Relaxed surfaces of Al2SiS (I-42d)

Miller indices refer to the conventional cell with roughly a = 5.6 Å, c = 11.3 Å. A slab's termination, or an adsorbate's site, needn't be the most stable one. Unless it was free, the lattice is the bulk crystal's, which may come from another functional.

A (110) slab with H added as an adsorbate (8 Al, 1 H, 4 S and 4 Si atoms), relaxed in RPBE with the first 8 atoms held:
17
Lattice="6.9566 0 0 -2.408 6.5266 0 0 0 19.9243" pbc="T T F"
Si 2.41 3.233 5.338
S 6.818 0.085 5.71
Al 0.389 2.296 6.332
Al 2.372 5.491 6.267
Al 3.319 2.519 7.503
Al -1.399 5.796 7.638
S 5.672 3.342 7.689
Si 3.297 0.083 7.804
Si 6.742 0.014 9.625
S 2.107 3.235 9.643
Al -0.221 2.472 9.742
Al 2.068 5.648 9.75
Al 3.823 1.812 10.558
Al -1.059 5.505 11.131
Si 5.432 3.238 11.764
S 0.966 6.372 11.773
H -0.636 2.47 12.71

A (110) slab with H added as an adsorbate (8 Al, 1 H, 4 S and 4 Si atoms, net moment 1 μB), relaxed in RPBE with the first 8 atoms held:
17
Lattice="6.9566 0 0 -2.408 6.5266 0 0 0 19.9243" pbc="T T F"
Si 2.41 3.233 5.338
S 6.818 0.085 5.71
Al 0.389 2.296 6.332
Al 2.372 5.491 6.267
Al 3.319 2.519 7.503
Al -1.399 5.796 7.638
S 5.672 3.342 7.689
Si 3.297 0.083 7.804
Si 6.796 0.091 9.636
S 2.18 3.368 9.712
Al -0.109 2.551 9.768
Al 2.079 5.836 9.804
Al -1.028 5.703 11.266
Al 3.264 2.447 11.715
Si 5.564 3.375 11.707
S 3.429 0.057 11.8
H 2.212 2.792 12.865

A (110) slab with H added as an adsorbate (8 Al, 1 H, 4 S and 4 Si atoms, net moment 1 μB), relaxed in RPBE with the first 8 atoms held:
17
Lattice="6.9566 0 0 -2.408 6.5266 0 0 0 19.9243" pbc="T T F"
Si 2.41 3.233 5.338
S 6.818 0.085 5.71
Al 0.389 2.296 6.332
Al 2.372 5.491 6.267
Al 3.319 2.519 7.503
Al -1.399 5.796 7.638
S 5.672 3.342 7.689
Si 3.297 0.083 7.804
S 2.091 3.35 9.713
Si 4.409 6.477 9.691
Al -0.202 2.416 9.783
Al 2.057 5.837 9.804
Al 3.687 2.288 11.075
Si 5.642 3.545 11.659
S 3.388 0.135 11.762
Al -1.344 6.038 11.821
H 0.549 0.155 13.19

A (110) slab (8 Al, 4 S and 4 Si atoms), relaxed in RPBE with the first 8 atoms held:
16
Lattice="6.9566 0 0 -2.408 6.5266 0 0 0 19.9243" pbc="T T F"
Si 2.41 3.233 5.338
S 6.818 0.085 5.71
Al 0.389 2.296 6.332
Al 2.372 5.491 6.267
Al 3.319 2.519 7.503
Al -1.399 5.796 7.638
S 5.672 3.342 7.689
Si 3.297 0.083 7.804
Si 6.773 0.082 9.62
S 2.187 3.338 9.736
Al 2.079 5.79 9.784
Al -0.167 2.518 9.92
Al 3.858 2.279 11.088
Al -1.114 5.485 11.159
S 3.339 0.069 11.717
Si -1.082 3.226 12.085
